Relaxed surfaces of MgCrO4 (P3121)

Miller indices refer to the conventional cell with roughly a = 5.3 Å, c = 11.9 Å. A slab's termination, or an adsorbate's site, needn't be the most stable one. Unless it was free, the lattice is the bulk crystal's, which may come from another functional.

A (01-12) slab (9 Cr, 9 Mg and 36 O atoms), relaxed in r2SCAN with the first 20 atoms held:
54
Lattice="5.3239 0 0 0 15.0309 0 0 0 25.6329" pbc="T T F"
O 4.069 9.409 10.801
O 1.407 11.576 11.191
O 4.1 4.022 11.53
Mg 1.454 1.545 12.377
O 0.671 5.663 12.43
Cr 4.134 9.079 12.402
O 3.529 13.459 12.401
O 3.246 7.738 12.7
Cr 5.042 4.391 12.816
Mg 2.417 11.906 12.816
O 0.357 15.007 12.772
O 3.246 1.044 12.932
O 0.357 8.806 12.861
O 0.671 3.118 13.203
O 3.529 10.354 13.232
Cr 4.134 14.733 13.231
Mg 1.454 7.237 13.256
O 4.1 4.76 14.103
O 1.407 12.237 14.442
O 4.069 14.404 14.832
O 0.889 7.591 8.133
O 2.745 0.349 8.357
O 3.612 2.912 8.79
O 0.95 10.604 8.782
O 3.072 6.208 9.131
O 2.925 12.409 9.168
Cr 1.482 6.61 9.296
O 0.401 13.187 9.3
Mg 3.995 14.043 9.287
O 0.598 5.238 9.396
Cr 3.096 1.505 9.467
Mg 0.228 8.966 9.545
Mg 4.097 4.597 9.64
Cr 1.419 11.946 9.598
O 4.286 0.743 10.305
O 1.823 1.782 10.464
O 1.245 7.574 10.614
O 1.245 1.208 15.019
O 1.823 7 15.169
O 4.286 8.039 15.328
Mg 4.097 4.185 15.992
Cr 1.419 11.867 16.034
Mg 0.228 14.847 16.088
O 0.598 3.544 16.237
Cr 3.096 7.277 16.166
Cr 1.482 2.172 16.337
Mg 3.995 9.77 16.346
O 0.401 10.626 16.332
O 3.072 2.574 16.502
O 2.925 11.404 16.465
O 3.612 5.87 16.843
O 0.95 13.208 16.851
O 2.745 8.433 17.276
O 0.889 1.191 17.5

A (10-11) slab (18 Cr, 18 Mg and 72 O atoms), relaxed in r2SCAN with the first 38 atoms held:
108
Lattice="10.6479 0 0 2.662 12.7339 0 0 0 27.2135" pbc="T T F"
Mg 5.079 5.707 11.458
Mg 10.403 5.707 11.458
Mg 1.454 1.261 11.976
Mg 6.778 1.261 11.976
O 3.246 1.995 12.121
O 8.57 1.995 12.121
O 4.069 4.482 12.577
O 9.393 4.482 12.577
O 6.191 6.861 12.576
O 11.515 6.861 12.576
O 4.1 12.153 12.629
O 9.424 12.153 12.629
O 5.995 10.253 12.714
O 11.319 10.253 12.714
O 5.681 2.406 13.119
O 11.005 2.406 13.119
Cr 4.134 2.94 13.118
Cr 9.458 2.94 13.118
Cr 5.042 11.239 13.607
Cr 10.366 11.239 13.607
Cr 1.472 6.805 14.096
Cr 6.796 6.805 14.096
O 3.019 7.339 14.094
O 8.343 7.339 14.094
O 5.995 12.225 14.499
O 11.319 12.225 14.499
O 3.529 2.883 14.637
O 8.853 2.883 14.637
O 1.407 5.262 14.636
O 6.731 5.262 14.636
O 4.1 10.326 14.585
O 9.424 10.326 14.585
O 5.908 7.75 15.093
O 11.232 7.75 15.093
Mg 4.116 8.483 15.237
Mg 9.44 8.483 15.237
Mg 2.417 4.038 15.756
Mg 7.741 4.038 15.756
O 1.089 3.526 8.011
O 6.542 3.642 7.993
O 9.055 8.538 8.273
O 9.449 1.222 8.389
O 4.141 1.325 8.415
O 1.691 6.094 8.374
Mg 1.716 7.989 8.467
O 3.491 8.689 8.465
O 8.586 12.079 8.52
O 7.229 6.107 8.627
O 3.23 11.974 8.616
Cr 1.813 4.574 9.001
Cr 7.214 4.615 9.115
Mg 10.216 2.909 9.249
Mg 5.028 2.996 9.211
O 3.365 4.149 9.282
Cr 10.269 0.231 9.389
Cr 4.99 0.294 9.356
O 8.754 4.134 9.554
Cr 9.582 8.56 9.747
O 11.267 9.028 9.673
O 5.74 9.1 9.909
Cr 4.194 8.614 9.957
O 0.504 1.415 10.287
O 5.906 1.438 10.259
O 9.554 7.036 10.336
O 6.076 4.424 10.386
O 11.541 4.467 10.387
O 6.697 12.129 10.369
O 11.927 12.106 10.385
O 4.07 7.06 10.474
O 8.706 9.568 10.694
O 3.318 9.554 10.97
Mg 6.892 10.295 10.962
Mg 12.139 10.271 10.963
Mg 6.911 12.239 16.229
O 0.639 0.162 16.262
Mg 12.122 12.162 16.267
O 6.062 0.233 16.456
O 1.375 2.676 16.701
O 3.411 5.334 16.824
O 8.869 5.265 16.842
O 11.864 10.31 16.779
O 6.931 2.737 16.935
O 3.186 8.349 16.94
O 8.541 8.301 16.941
O 6.765 10.423 16.876
Cr 1.522 1.132 17.241
O 3.076 0.672 17.282
Cr 6.926 1.189 17.465
O 8.601 0.691 17.556
O 6.072 5.681 17.686
Cr 2.197 9.457 17.808
O 11.348 5.565 17.924
Cr 7.746 9.531 17.861
Mg 2.33 6.755 17.977
Mg 7.571 6.86 18.005
Cr 4.539 5.173 18.109
Cr 9.796 5.151 18.22
O 4.577 3.686 18.613
O 8.774 10.464 18.6
O 0.844 1.072 18.744
Mg 9.705 1.739 18.749
O 12.022 8.404 18.744
O 3.053 10.472 18.656
O 9.671 3.632 18.85
O 6.356 1.164 18.921
O 6.905 8.578 18.884
O 3.838 6.146 19.215
O 9.089 6.202 19.22

A (01-11) slab (18 Cr, 18 Mg and 72 O atoms), relaxed in r2SCAN with the first 38 atoms held:
108
Lattice="10.6479 0 0 -2.662 12.7339 0 0 0 27.2135" pbc="T T F"
Mg -0.245 9.046 11.458
Mg 5.079 9.046 11.458
O 0.867 10.652 11.504
O 6.191 10.652 11.504
O 4.1 3.527 12.269
O 9.424 3.527 12.269
O -2.305 12.029 12.301
O 3.019 12.029 12.301
Mg 1.454 0.912 12.372
Mg 6.778 0.912 12.372
Cr 1.472 11.636 12.663
Cr 6.796 11.636 12.663
O 3.246 0.273 12.761
O 8.57 0.273 12.761
O -1.255 8.898 13.11
O 4.069 8.898 13.11
O 0.671 2.184 13.614
O 5.995 2.184 13.614
Cr -0.282 3.514 13.607
Cr 5.042 3.514 13.607
O 0.671 4.843 13.6
O 5.995 4.843 13.6
O 1.407 10.863 14.103
O 6.731 10.863 14.103
O 3.246 6.754 14.453
O 8.57 6.754 14.453
Cr -1.19 8.125 14.55
Cr 4.134 8.125 14.55
Mg 1.454 6.115 14.841
Mg 6.778 6.115 14.841
O 4.1 3.5 14.945
O 9.424 3.5 14.945
O 0.357 7.732 14.912
O 5.681 7.732 14.912
O -1.795 9.109 15.71
O 3.529 9.109 15.71
Mg 2.417 10.715 15.756
Mg 7.741 10.715 15.756
O 3.757 8.77 7.4
O 8.656 8.343 7.945
O 7.21 1.166 8.082
O 1.24 1.562 8.123
Cr 3.924 9.889 8.548
O 5.37 10.618 8.484
O 2.722 10.981 8.564
O 1.615 7.133 8.676
O -2.258 10.886 8.734
O 5.682 6.778 8.845
Mg 3.738 7.195 8.79
Cr -1.6 9.395 9.041
O 3.24 2.976 9.13
O 0.072 9.551 9.24
Cr 2.217 1.683 9.346
O 8.476 3.157 9.274
Cr 7.825 1.651 9.445
Mg 0.997 11.226 9.42
O 3.088 0.273 9.543
Mg 6.769 11.564 9.451
O 9.016 0.59 9.951
O 0.401 5.169 10.044
O 3.858 8.937 9.951
O 8.064 6.046 10.126
Cr 1.456 6.398 10.103
Cr 6.444 6.262 10.219
O 3.069 5.89 10.316
Mg 3.998 4.115 10.455
Mg 9.234 4.439 10.471
O 8.579 8.903 10.538
O 6.642 1.669 10.619
O 5.821 4.804 10.561
O 1.344 1.917 10.738
O 0.977 7.476 11.248
O 6.057 7.349 11.407
O 3.448 12.382 15.837
O -1.7 12.282 15.965
O 6.533 5.227 16.524
O 5.839 2.201 16.628
O 1.329 5.256 16.555
Mg 4.015 2.864 16.739
O 5.941 10.856 16.696
Mg 9.239 2.632 16.767
O 3.078 1.098 16.858
Cr 6.467 0.758 17.015
Cr 1.456 0.635 17.094
O 8.081 1.01 17.143
O 0.417 1.88 17.137
O 3.589 6.448 17.345
O 1.2 10.828 17.262
O 8.462 6.732 17.627
Cr 7.555 5.343 17.831
Cr 2.412 5.362 17.814
Mg 4.104 8.205 17.762
Mg -1.649 8.517 17.791
O 8.545 4.019 17.881
O 8.077 10.191 18.004
O 3.116 3.881 18.077
Cr 6.404 10.339 18.187
O 5.676 0.265 18.381
Mg 1.067 12.569 18.421
O 5.749 8.838 18.459
O -1.053 12.655 18.533
O 0.082 8.772 18.641
O 2.725 9.169 18.739
Cr 1.269 9.879 18.666
O 6.7 5.422 19.146
O 1.686 5.858 19.114
O 5.996 11.369 19.298
O 1.082 10.996 19.812
